Relaxed structures from a DFT study of these cases:
- H2 adsorbed on a full inhibitor layer of methanesulfonic acid (bound by MeSO3H → CH3SO3* + ½ H2; 5.7 per nm²) on bare Ru(0001)
- the reaction CH3O3S* + H2 → MeSO3H + H* at a full inhibitor layer of methanesulfonic acid (bound by MeSO3H → CH3SO3* + ½ H2; 5.7 per nm²) on bare Ru(0001)

They can include metastable forms and reference structures, such as a clean host or a free molecule. Learned potentials proposed many of the starting structures, and made any amorphous part.

A slab (C9H27O27Ru100S9), relaxed in r2SCAN+rVV10 with the first 50 atoms held:
172
Lattice="13.485 0 0 -6.7425 11.6784 0 0 0 27.5" pbc="T T F"
Ru 0 1.557 6
Ru 2.697 1.557 6
Ru 5.394 1.557 6
Ru 8.091 1.557 6
Ru 10.788 1.557 6
Ru -1.349 3.893 6
Ru 1.348 3.893 6
Ru 4.045 3.893 6
Ru 6.742 3.893 6
Ru 9.439 3.893 6
Ru -2.697 6.229 6
Ru 0 6.229 6
Ru 2.697 6.229 6
Ru 5.394 6.229 6
Ru 8.091 6.229 6
Ru -4.046 8.564 6
Ru -1.349 8.564 6
Ru 1.348 8.564 6
Ru 4.045 8.564 6
Ru 6.742 8.564 6
Ru -5.394 10.9 6
Ru -2.697 10.9 6
Ru 0 10.9 6
Ru 2.697 10.9 6
Ru 5.394 10.9 6
Ru 1.348 0.779 8.126
Ru 4.045 0.779 8.126
Ru 6.742 0.779 8.126
Ru 9.439 0.779 8.126
Ru 12.136 0.779 8.126
Ru 0 3.114 8.126
Ru 2.697 3.114 8.126
Ru 5.394 3.114 8.126
Ru 8.091 3.114 8.126
Ru 10.788 3.114 8.126
Ru -1.349 5.45 8.126
Ru 1.348 5.45 8.126
Ru 4.045 5.45 8.126
Ru 6.742 5.45 8.126
Ru 9.439 5.45 8.126
Ru -2.697 7.786 8.126
Ru 0 7.786 8.126
Ru 2.697 7.786 8.126
Ru 5.394 7.786 8.126
Ru 8.091 7.786 8.126
Ru -4.046 10.121 8.126
Ru -1.349 10.121 8.126
Ru 1.348 10.121 8.126
Ru 4.045 10.121 8.126
Ru 6.742 10.121 8.126
Ru 1.353 3.887 10.249
Ru 9.445 3.897 10.244
Ru 5.39 10.901 10.243
Ru 8.093 1.548 10.26
Ru 0.004 1.555 10.257
Ru 2.704 1.553 10.262
Ru 5.396 1.552 10.268
Ru 10.783 1.555 10.259
Ru -1.347 3.895 10.258
Ru 4.046 3.891 10.256
Ru 6.741 3.895 10.252
Ru -2.694 6.232 10.258
Ru -0.003 6.226 10.256
Ru 2.701 6.227 10.254
Ru 5.395 6.228 10.254
Ru 8.093 6.226 10.254
Ru -4.042 8.565 10.258
Ru -1.349 8.579 10.276
Ru 1.348 8.57 10.264
Ru 4.046 8.563 10.25
Ru 6.741 8.561 10.251
Ru -5.391 10.905 10.253
Ru -2.68 10.895 10.28
Ru -0.01 10.891 10.288
Ru 2.689 10.899 10.262
Ru 1.349 0.78 12.29
Ru 4.059 0.772 12.3
Ru 6.746 0.781 12.305
Ru 9.445 0.778 12.3
Ru 12.146 0.772 12.279
Ru 0.004 3.121 12.281
Ru 2.703 3.12 12.288
Ru 5.399 3.121 12.288
Ru 8.108 3.123 12.254
Ru 10.784 3.111 12.279
Ru -1.347 5.446 12.295
Ru 1.353 5.433 12.267
Ru 4.048 5.439 12.285
Ru 9.435 5.446 12.284
Ru 6.754 5.456 12.283
Ru -2.696 7.79 12.287
Ru 0.006 7.781 12.282
Ru 2.704 7.781 12.285
Ru 5.386 7.79 12.281
Ru 8.087 7.784 12.284
Ru -4.051 10.12 12.282
Ru 1.342 10.118 12.31
Ru 4.052 10.113 12.272
Ru 6.729 10.126 12.259
Ru -1.351 10.112 12.393
O 10.883 2.99 14.449
O 8.061 3.122 14.364
O 1.367 5.511 14.39
O 9.524 5.52 14.449
O -2.711 7.638 14.418
O 0.15 7.645 14.404
O -4.252 10.075 14.412
O 3.968 10.138 14.409
O 6.78 10.079 14.375
O 9.509 0.602 14.528
O 1.476 0.89 14.486
O 3.928 0.858 14.463
O 12.207 0.916 14.454
O 6.813 1.012 14.496
O 2.722 3.004 14.464
O -0.146 3.097 14.456
O 5.589 3.111 14.493
O -1.511 5.506 14.5
O 4.206 5.464 14.464
O 6.661 5.588 14.466
O 2.584 7.649 14.476
O 5.327 7.652 14.459
O 8.031 7.958 14.473
O 1.501 10.192 14.503
O -1.38 10.054 14.664
S -1.344 2.335 14.841
S 6.848 2.438 14.845
S 1.352 6.921 14.833
S 8.006 9.388 14.831
S 2.714 1.588 14.865
S -2.739 6.236 14.862
S 5.397 6.236 14.85
S 2.763 10.849 14.871
S -1.483 9.871 16.124
H 5.27 0.496 16.472
H 0.166 11.502 16.507
C 2.747 1.583 16.626
C 12.131 2.336 16.605
C 7.035 2.63 16.593
C 5.395 6.243 16.615
C -2.788 6.327 16.615
C 1.335 6.794 16.584
C 7.858 9.464 16.58
O -2.843 9.801 16.644
C 2.901 10.74 16.626
H 7.229 3.691 16.738
O -0.631 8.821 16.669
H 6.891 9.022 16.813
C -0.855 11.362 16.84
H 2.869 0.548 16.948
H -0.545 1.693 16.945
H 7.901 2.047 16.898
H 11.166 1.951 16.931
H 3.594 2.191 16.939
H -1.208 3.361 16.939
H 2.217 6.215 16.855
H 0.425 6.264 16.856
H 6.349 6.645 16.949
H -3.744 6.775 16.879
H 4.569 6.871 16.944
H -1.972 6.981 16.928
H 2.84 9.684 16.883
H -5.611 10.516 16.856
H 3.876 11.142 16.893
H 1.818 2.024 16.982
H 5.262 5.217 16.953
H -2.712 5.317 17.012
H 1.312 7.792 17.01
H -4.784 8.953 17.033
H 6.142 2.307 17.119
H 2.094 11.293 17.1
H -0.925 11.253 17.922

A slab (C9H29O27Ru100S9), relaxed in r2SCAN+rVV10 with the first 50 atoms held:
174
Lattice="13.485 0 0 -6.7425 11.6784 0 0 0 27.5" pbc="T T F"
Ru 0 1.557 6
Ru 2.697 1.557 6
Ru 5.394 1.557 6
Ru 8.091 1.557 6
Ru 10.788 1.557 6
Ru -1.349 3.893 6
Ru 1.348 3.893 6
Ru 4.045 3.893 6
Ru 6.742 3.893 6
Ru 9.439 3.893 6
Ru -2.697 6.229 6
Ru 0 6.229 6
Ru 2.697 6.229 6
Ru 5.394 6.229 6
Ru 8.091 6.229 6
Ru -4.046 8.564 6
Ru -1.349 8.564 6
Ru 1.348 8.564 6
Ru 4.045 8.564 6
Ru 6.742 8.564 6
Ru -5.394 10.9 6
Ru -2.697 10.9 6
Ru 0 10.9 6
Ru 2.697 10.9 6
Ru 5.394 10.9 6
Ru 1.348 0.779 8.126
Ru 4.045 0.779 8.126
Ru 6.742 0.779 8.126
Ru 9.439 0.779 8.126
Ru 12.136 0.779 8.126
Ru 0 3.114 8.126
Ru 2.697 3.114 8.126
Ru 5.394 3.114 8.126
Ru 8.091 3.114 8.126
Ru 10.788 3.114 8.126
Ru -1.349 5.45 8.126
Ru 1.348 5.45 8.126
Ru 4.045 5.45 8.126
Ru 6.742 5.45 8.126
Ru 9.439 5.45 8.126
Ru -2.697 7.786 8.126
Ru 0 7.786 8.126
Ru 2.697 7.786 8.126
Ru 5.394 7.786 8.126
Ru 8.091 7.786 8.126
Ru -4.046 10.121 8.126
Ru -1.349 10.121 8.126
Ru 1.348 10.121 8.126
Ru 4.045 10.121 8.126
Ru 6.742 10.121 8.126
Ru -1.352 8.56 10.249
Ru -2.697 10.905 10.245
Ru 0.007 10.897 10.243
Ru 0.004 1.555 10.262
Ru 2.697 1.557 10.259
Ru 5.394 1.553 10.257
Ru 8.097 1.557 10.261
Ru 10.786 1.554 10.262
Ru -1.348 3.894 10.262
Ru 1.351 3.892 10.254
Ru 4.047 3.893 10.258
Ru 6.745 3.894 10.263
Ru 9.44 3.893 10.254
Ru -2.696 6.227 10.259
Ru -0.001 6.222 10.26
Ru 2.699 6.225 10.263
Ru 5.395 6.228 10.26
Ru 8.091 6.227 10.259
Ru -4.042 8.563 10.257
Ru 1.348 8.566 10.257
Ru 4.048 8.562 10.258
Ru 6.74 8.563 10.263
Ru -5.396 10.903 10.261
Ru 2.698 10.899 10.259
Ru 5.395 10.898 10.254
Ru 1.351 0.779 12.3
Ru 4.05 0.773 12.285
Ru 6.743 0.77 12.275
Ru 9.443 0.777 12.301
Ru 12.146 0.772 12.286
Ru 0.003 3.123 12.286
Ru 2.701 3.122 12.285
Ru 5.398 3.11 12.293
Ru 8.101 3.113 12.29
Ru 10.782 3.108 12.286
Ru -1.347 5.448 12.299
Ru 1.348 5.441 12.29
Ru 4.046 5.438 12.292
Ru 9.431 5.444 12.286
Ru 6.754 5.452 12.292
Ru -2.691 7.787 12.286
Ru -0.003 7.788 12.275
Ru 2.698 7.784 12.293
Ru 5.389 7.79 12.292
Ru 8.093 7.786 12.293
Ru -4.037 10.124 12.277
Ru -1.35 10.11 12.299
Ru 1.346 10.121 12.287
Ru 4.056 10.113 12.284
Ru 6.738 10.124 12.29
H -0.925 10.195 14.048
H -1.743 10.047 14.058
O 3.935 0.842 14.439
O 6.741 0.887 14.411
O 2.733 2.997 14.428
O 8.001 3.005 14.447
O 9.526 5.53 14.428
O 1.306 5.581 14.446
O -2.697 7.65 14.439
O 0.104 7.734 14.41
O -4.144 10.059 14.418
O 6.878 10.088 14.446
O 1.477 10.181 14.443
O 3.942 10.15 14.427
O 9.47 0.599 14.504
O 1.493 0.885 14.499
O 12.199 0.916 14.452
O 5.556 3.027 14.494
O 10.884 2.993 14.452
O -0.145 3.093 14.451
O -1.51 5.516 14.503
O 4.197 5.466 14.46
O 6.653 5.564 14.461
O 5.34 7.642 14.463
O 2.55 7.686 14.495
O 8.084 7.96 14.495
S -1.344 2.334 14.846
S 2.737 1.587 14.867
S 6.779 2.291 14.864
S -2.742 6.24 14.868
S 5.397 6.224 14.854
S 1.3 6.997 14.864
S -5.379 9.387 14.867
S 2.72 10.849 14.87
C 2.812 1.65 16.617
C 6.834 2.187 16.615
C -1.342 2.335 16.608
C 5.395 6.219 16.616
C -2.837 6.279 16.618
C 1.179 7.001 16.614
C -5.322 9.485 16.618
C 2.739 10.748 16.62
H 6.066 1.482 16.948
H -0.556 1.661 16.941
H 7.822 1.806 16.869
H 11.166 1.992 16.942
H 3.639 2.31 16.87
H -1.151 3.354 16.94
H 5.228 5.196 16.945
H 0.353 6.338 16.866
H -3.829 6.651 16.867
H 0.953 8.019 16.945
H 2.907 9.702 16.868
H -5.486 10.531 16.873
H 3.03 0.653 17
H 1.872 2.063 16.976
H 6.7 3.187 17.023
H -2.71 5.262 16.983
H 2.11 6.615 17.025
H 6.363 6.585 16.951
H 4.593 6.874 16.95
H -2.094 6.979 17
H 7.362 8.87 17.022
H -4.329 9.171 16.954
H 1.765 11.048 17.005
H 3.562 11.361 16.98
O 0.037 9.876 17.734
O -2.266 9.047 17.783
O -1.831 11.457 17.787
S -1.345 10.125 18.148
C -1.302 10.114 19.935
H -0.95 9.139 20.268
H -2.307 10.3 20.308
H -0.623 10.895 20.27

A slab (C9H27O27Ru100S9), relaxed in r2SCAN+rVV10 with the first 50 atoms held:
172
Lattice="13.485 0 0 -6.7425 11.6784 0 0 0 27.5" pbc="T T F"
Ru 0 1.557 6
Ru 2.697 1.557 6
Ru 5.394 1.557 6
Ru 8.091 1.557 6
Ru 10.788 1.557 6
Ru -1.349 3.893 6
Ru 1.348 3.893 6
Ru 4.045 3.893 6
Ru 6.742 3.893 6
Ru 9.439 3.893 6
Ru -2.697 6.229 6
Ru 0 6.229 6
Ru 2.697 6.229 6
Ru 5.394 6.229 6
Ru 8.091 6.229 6
Ru -4.046 8.564 6
Ru -1.349 8.564 6
Ru 1.348 8.564 6
Ru 4.045 8.564 6
Ru 6.742 8.564 6
Ru -5.394 10.9 6
Ru -2.697 10.9 6
Ru 0 10.9 6
Ru 2.697 10.9 6
Ru 5.394 10.9 6
Ru 1.348 0.779 8.126
Ru 4.045 0.779 8.126
Ru 6.742 0.779 8.126
Ru 9.439 0.779 8.126
Ru 12.136 0.779 8.126
Ru 0 3.114 8.126
Ru 2.697 3.114 8.126
Ru 5.394 3.114 8.126
Ru 8.091 3.114 8.126
Ru 10.788 3.114 8.126
Ru -1.349 5.45 8.126
Ru 1.348 5.45 8.126
Ru 4.045 5.45 8.126
Ru 6.742 5.45 8.126
Ru 9.439 5.45 8.126
Ru -2.697 7.786 8.126
Ru 0 7.786 8.126
Ru 2.697 7.786 8.126
Ru 5.394 7.786 8.126
Ru 8.091 7.786 8.126
Ru -4.046 10.121 8.126
Ru -1.349 10.121 8.126
Ru 1.348 10.121 8.126
Ru 4.045 10.121 8.126
Ru 6.742 10.121 8.126
Ru -1.351 8.569 10.249
Ru -2.69 10.898 10.248
Ru -0.003 10.894 10.248
Ru 0.004 1.554 10.263
Ru 2.698 1.555 10.259
Ru 5.394 1.558 10.257
Ru 8.097 1.554 10.259
Ru 10.785 1.555 10.263
Ru -1.347 3.895 10.263
Ru 1.352 3.89 10.255
Ru 4.045 3.892 10.261
Ru 6.744 3.894 10.261
Ru 9.442 3.895 10.255
Ru -2.695 6.229 10.259
Ru -0.003 6.224 10.259
Ru 2.699 6.226 10.262
Ru 5.395 6.228 10.259
Ru 8.093 6.226 10.26
Ru -4.046 8.562 10.257
Ru 1.351 8.563 10.257
Ru 4.047 8.565 10.26
Ru 6.741 8.563 10.261
Ru -5.394 10.905 10.26
Ru 2.697 10.9 10.259
Ru 5.393 10.898 10.255
Ru 1.353 0.777 12.302
Ru 4.062 0.761 12.283
Ru 6.735 0.765 12.281
Ru 9.442 0.776 12.302
Ru 12.145 0.771 12.288
Ru 0.004 3.121 12.288
Ru 2.702 3.118 12.294
Ru 5.398 3.113 12.294
Ru 8.102 3.115 12.284
Ru 10.782 3.11 12.288
Ru -1.347 5.45 12.301
Ru 1.348 5.44 12.284
Ru 4.046 5.438 12.292
Ru 9.436 5.448 12.294
Ru 6.754 5.452 12.291
Ru -2.687 7.803 12.284
Ru -0.004 7.798 12.282
Ru 2.698 7.783 12.293
Ru 5.388 7.791 12.292
Ru 8.092 7.786 12.293
Ru -4.028 10.118 12.281
Ru -1.346 10.12 12.267
Ru 1.33 10.117 12.284
Ru 4.051 10.115 12.293
Ru 6.738 10.125 12.284
O 3.954 0.814 14.42
O 6.742 0.898 14.424
O 8.007 3.018 14.422
O 1.315 5.571 14.422
O -2.678 7.68 14.421
O 0.111 7.726 14.424
O -4.145 10.053 14.425
O 6.872 10.089 14.422
O 1.434 10.183 14.42
O 9.446 0.598 14.505
O 1.506 0.867 14.505
O 12.194 0.915 14.452
O 2.752 2.969 14.454
O 5.56 3.037 14.486
O 10.886 2.996 14.452
O -0.143 3.088 14.451
O -1.5 5.534 14.504
O 4.198 5.468 14.461
O 6.654 5.566 14.461
O 9.541 5.562 14.453
O 5.341 7.644 14.461
O 2.554 7.681 14.487
O 8.079 7.96 14.487
O 3.901 10.146 14.453
S -1.344 2.333 14.848
S 2.759 1.553 14.872
S 6.787 2.307 14.858
S 5.398 6.226 14.855
S -2.721 6.276 14.872
S 1.309 6.982 14.859
S -5.388 9.388 14.859
S 2.672 10.847 14.872
C 2.877 1.55 16.623
C -1.344 2.333 16.609
C 6.873 2.261 16.608
C 5.398 6.225 16.616
C -2.779 6.377 16.623
C 1.225 6.932 16.608
C -5.391 9.484 16.608
C 2.611 10.745 16.623
H -0.554 1.662 16.941
H 7.872 1.909 16.86
H 11.166 1.985 16.942
H 3.694 2.224 16.879
H -1.157 3.352 16.941
H 5.205 5.208 16.949
H 0.427 6.236 16.861
H 6.376 6.567 16.95
H -3.771 6.745 16.878
H 2.784 9.701 16.877
H -5.579 10.526 16.862
H 3.114 0.535 16.957
H 6.144 1.543 16.982
H 1.94 1.924 17.031
H 6.722 3.273 16.978
H -2.633 5.378 17.03
H 2.179 6.567 16.981
H 4.614 6.901 16.951
H -2.02 7.09 16.959
H 0.958 7.921 16.981
H 7.289 8.852 16.978
H -4.406 9.205 16.983
H 1.614 11.049 16.958
H 3.405 11.368 17.031
O -0.883 8.781 17.85
O -2.738 10.379 17.846
O -0.426 11.186 17.822
S -1.347 10.119 18.219
C -1.334 10.138 20.006
H -0.319 9.941 20.348
H -1.663 11.118 20.345
H -2.011 9.365 20.367

A slab (C9H27O27Ru100S9), relaxed in r2SCAN+rVV10 with the first 50 atoms held:
172
Lattice="13.485 0 0 -6.7425 11.6784 0 0 0 27.5" pbc="T T F"
Ru 0 1.557 6
Ru 2.697 1.557 6
Ru 5.394 1.557 6
Ru 8.091 1.557 6
Ru 10.788 1.557 6
Ru -1.349 3.893 6
Ru 1.348 3.893 6
Ru 4.045 3.893 6
Ru 6.742 3.893 6
Ru 9.439 3.893 6
Ru -2.697 6.229 6
Ru 0 6.229 6
Ru 2.697 6.229 6
Ru 5.394 6.229 6
Ru 8.091 6.229 6
Ru -4.046 8.564 6
Ru -1.349 8.564 6
Ru 1.348 8.564 6
Ru 4.045 8.564 6
Ru 6.742 8.564 6
Ru -5.394 10.9 6
Ru -2.697 10.9 6
Ru 0 10.9 6
Ru 2.697 10.9 6
Ru 5.394 10.9 6
Ru 1.348 0.779 8.126
Ru 4.045 0.779 8.126
Ru 6.742 0.779 8.126
Ru 9.439 0.779 8.126
Ru 12.136 0.779 8.126
Ru 0 3.114 8.126
Ru 2.697 3.114 8.126
Ru 5.394 3.114 8.126
Ru 8.091 3.114 8.126
Ru 10.788 3.114 8.126
Ru -1.349 5.45 8.126
Ru 1.348 5.45 8.126
Ru 4.045 5.45 8.126
Ru 6.742 5.45 8.126
Ru 9.439 5.45 8.126
Ru -2.697 7.786 8.126
Ru 0 7.786 8.126
Ru 2.697 7.786 8.126
Ru 5.394 7.786 8.126
Ru 8.091 7.786 8.126
Ru -4.046 10.121 8.126
Ru -1.349 10.121 8.126
Ru 1.348 10.121 8.126
Ru 4.045 10.121 8.126
Ru 6.742 10.121 8.126
Ru -1.352 8.569 10.249
Ru -2.689 10.9 10.248
Ru -0.002 10.892 10.248
Ru 0.004 1.555 10.263
Ru 2.698 1.555 10.258
Ru 5.394 1.558 10.257
Ru 8.097 1.555 10.26
Ru 10.785 1.555 10.263
Ru -1.348 3.895 10.262
Ru 1.351 3.892 10.255
Ru 4.047 3.893 10.26
Ru 6.745 3.893 10.263
Ru 9.44 3.893 10.255
Ru -2.694 6.229 10.258
Ru -0.003 6.223 10.26
Ru 2.698 6.226 10.264
Ru 5.395 6.228 10.26
Ru 8.092 6.227 10.259
Ru -4.045 8.561 10.257
Ru 1.352 8.564 10.257
Ru 4.047 8.563 10.259
Ru 6.741 8.564 10.263
Ru -5.394 10.905 10.26
Ru 2.697 10.9 10.258
Ru 5.395 10.898 10.255
Ru 1.352 0.778 12.301
Ru 4.06 0.763 12.288
Ru 6.735 0.763 12.277
Ru 9.442 0.776 12.301
Ru 12.146 0.772 12.287
Ru 0.003 3.122 12.287
Ru 2.7 3.121 12.287
Ru 5.398 3.112 12.295
Ru 8.101 3.113 12.292
Ru 10.782 3.109 12.288
Ru -1.348 5.449 12.3
Ru 1.346 5.442 12.291
Ru 4.046 5.439 12.293
Ru 9.434 5.446 12.287
Ru 6.754 5.452 12.293
Ru -2.688 7.801 12.288
Ru -0.006 7.8 12.278
Ru 2.698 7.783 12.295
Ru 5.389 7.791 12.293
Ru 8.093 7.786 12.295
Ru -4.025 10.119 12.277
Ru -1.346 10.12 12.267
Ru 1.332 10.118 12.288
Ru 4.054 10.114 12.286
Ru 6.741 10.125 12.292
O 3.941 0.834 14.436
O 6.731 0.877 14.409
O 2.737 2.989 14.429
O 7.996 2.995 14.446
O 9.531 5.54 14.429
O 1.301 5.59 14.446
O -2.689 7.66 14.436
O 0.1 7.746 14.41
O -4.122 10.053 14.411
O 3.926 10.148 14.429
O 6.897 10.092 14.446
O 1.458 10.183 14.435
O 9.46 0.598 14.499
O 1.498 0.879 14.499
O 12.196 0.915 14.452
O 5.553 3.024 14.492
O 10.885 2.994 14.452
O -0.144 3.09 14.451
O -1.506 5.523 14.499
O 4.196 5.47 14.461
O 6.653 5.563 14.461
O 5.344 7.644 14.462
O 2.547 7.692 14.492
O 8.093 7.961 14.492
S -1.344 2.333 14.847
S 2.744 1.579 14.867
S 6.773 2.281 14.864
S 5.398 6.226 14.855
S -2.735 6.251 14.867
S 1.295 7.007 14.864
S -5.359 9.388 14.864
S 2.701 10.848 14.867
C 2.825 1.634 16.616
C 6.826 2.176 16.615
C -1.343 2.333 16.609
C 5.398 6.225 16.617
C -2.824 6.296 16.617
C 1.177 7.013 16.614
C -5.296 9.486 16.615
C 2.708 10.748 16.616
H 6.066 1.461 16.946
H -0.566 1.648 16.941
H 7.818 1.806 16.87
H 11.161 2.003 16.943
H 3.638 2.313 16.869
H -1.138 3.348 16.941
H 5.216 5.205 16.949
H 0.362 6.338 16.87
H -3.824 6.645 16.869
H 0.937 8.028 16.945
H -4.299 9.183 16.948
H 2.901 9.707 16.868
H -5.472 10.529 16.872
H 3.07 0.641 16.994
H 1.878 2.022 16.985
H 6.679 3.173 17.023
H -2.67 5.285 16.987
H 2.114 6.642 17.023
H 6.371 6.577 16.95
H 4.605 6.891 16.95
H -2.097 7.016 16.993
H 7.397 8.86 17.021
H 1.723 11.023 16.994
H 3.512 11.382 16.985
O 0.039 9.857 17.819
O -1.817 11.454 17.843
O -2.272 9.048 17.854
S -1.345 10.12 18.218
C -1.318 10.123 20.005
H -0.977 9.148 20.348
H -0.635 10.902 20.34
H -2.324 10.321 20.368

A slab (C8H25O24Ru100S8), relaxed in r2SCAN+rVV10 with the first 50 atoms held:
165
Lattice="13.485 0 0 -6.7425 11.6784 0 0 0 27.5" pbc="T T F"
Ru 0 1.557 6
Ru 2.697 1.557 6
Ru 5.394 1.557 6
Ru 8.091 1.557 6
Ru 10.788 1.557 6
Ru -1.349 3.893 6
Ru 1.348 3.893 6
Ru 4.045 3.893 6
Ru 6.742 3.893 6
Ru 9.439 3.893 6
Ru -2.697 6.229 6
Ru 0 6.229 6
Ru 2.697 6.229 6
Ru 5.394 6.229 6
Ru 8.091 6.229 6
Ru -4.046 8.564 6
Ru -1.349 8.564 6
Ru 1.348 8.564 6
Ru 4.045 8.564 6
Ru 6.742 8.564 6
Ru -5.394 10.9 6
Ru -2.697 10.9 6
Ru 0 10.9 6
Ru 2.697 10.9 6
Ru 5.394 10.9 6
Ru 1.348 0.779 8.126
Ru 4.045 0.779 8.126
Ru 6.742 0.779 8.126
Ru 9.439 0.779 8.126
Ru 12.136 0.779 8.126
Ru 0 3.114 8.126
Ru 2.697 3.114 8.126
Ru 5.394 3.114 8.126
Ru 8.091 3.114 8.126
Ru 10.788 3.114 8.126
Ru -1.349 5.45 8.126
Ru 1.348 5.45 8.126
Ru 4.045 5.45 8.126
Ru 6.742 5.45 8.126
Ru 9.439 5.45 8.126
Ru -2.697 7.786 8.126
Ru 0 7.786 8.126
Ru 2.697 7.786 8.126
Ru 5.394 7.786 8.126
Ru 8.091 7.786 8.126
Ru -4.046 10.121 8.126
Ru -1.349 10.121 8.126
Ru 1.348 10.121 8.126
Ru 4.045 10.121 8.126
Ru 6.742 10.121 8.126
Ru 8.092 6.225 10.246
Ru -5.407 10.902 10.239
Ru -2.69 10.895 10.242
Ru 0.003 10.897 10.233
Ru 5.399 10.892 10.248
Ru 0.003 1.554 10.266
Ru 2.694 1.551 10.261
Ru 5.394 1.557 10.258
Ru 8.099 1.556 10.26
Ru 10.787 1.551 10.264
Ru -1.347 3.895 10.268
Ru 1.353 3.886 10.26
Ru 4.043 3.893 10.266
Ru 6.743 3.895 10.263
Ru 9.441 3.895 10.257
Ru -2.696 6.228 10.262
Ru -0.005 6.221 10.264
Ru 2.702 6.225 10.267
Ru 5.395 6.229 10.263
Ru -4.05 8.568 10.256
Ru -1.349 8.571 10.253
Ru 1.35 8.563 10.258
Ru 4.048 8.564 10.265
Ru 6.745 8.568 10.255
Ru 2.699 10.899 10.259
Ru 1.347 0.742 12.309
Ru 4.055 0.756 12.287
Ru 6.732 0.764 12.281
Ru 9.44 0.771 12.303
Ru 12.156 0.754 12.295
Ru 0.005 3.115 12.295
Ru 2.7 3.107 12.305
Ru 5.395 3.112 12.295
Ru 8.099 3.117 12.287
Ru 10.783 3.106 12.289
Ru 1.348 5.436 12.288
Ru 4.053 5.443 12.304
Ru -1.355 5.45 12.312
Ru 6.763 5.465 12.296
Ru 9.425 5.455 12.3
Ru -2.711 7.807 12.293
Ru -0.006 7.794 12.286
Ru 2.698 7.783 12.296
Ru 5.413 7.81 12.299
Ru 8.09 7.822 12.268
Ru -4.049 10.095 12.289
Ru -1.377 10.117 12.284
Ru 1.322 10.116 12.28
Ru 4.066 10.111 12.302
Ru 6.782 10.098 12.275
H -2.714 9.949 13.479
O 3.96 0.788 14.434
O 6.734 0.906 14.419
O 8.002 3.022 14.419
O 1.318 5.564 14.42
O -2.786 7.678 14.445
O 0.107 7.715 14.427
O 1.426 10.18 14.41
O 9.437 0.595 14.499
O 1.518 0.752 14.501
O 12.194 0.896 14.459
O 2.705 2.904 14.467
O 5.555 3.049 14.481
O 10.89 2.981 14.451
O -0.139 3.066 14.458
O 4.249 5.526 14.479
O -1.546 5.554 14.515
O 6.707 5.621 14.481
O 9.493 5.55 14.476
O 2.552 7.678 14.484
O 5.422 7.701 14.473
O 3.893 10.144 14.468
S 2.743 1.487 14.888
S 6.78 2.314 14.858
S 12.141 2.315 14.855
S -2.775 6.275 14.9
S 5.449 6.282 14.877
S 1.308 6.976 14.861
S 2.658 10.846 14.875
C 2.836 1.469 16.636
C 6.863 2.266 16.605
C 12.134 2.318 16.615
C 5.438 6.306 16.636
C -2.804 6.389 16.648
C 1.235 6.916 16.609
C 2.572 10.751 16.624
H 7.863 1.918 16.858
H 11.162 1.955 16.943
H 3.664 2.12 16.91
H -1.183 3.34 16.946
H 0.428 6.231 16.86
H -3.759 6.838 16.917
H 4.593 6.915 16.948
H 2.738 9.707 16.885
H 1.57 11.058 16.942
H 3.041 0.441 16.954
H 6.137 1.541 16.976
H -0.554 1.658 16.953
H 1.9 1.858 17.032
H 6.708 3.277 16.977
H 5.332 5.282 16.988
H 2.187 6.53 16.969
H 6.373 6.749 16.971
H -1.998 7.061 16.958
H 0.982 7.906 16.991
H 3.362 11.372 17.042
H -2.714 5.387 17.065
O -2.73 10.298 17.558
O -0.809 8.789 17.759
O -0.464 11.21 17.768
S -1.38 10.104 18.07
C -1.542 10.12 19.851
H -2.215 9.316 20.144
H -1.953 11.083 20.153
H -0.56 9.973 20.295
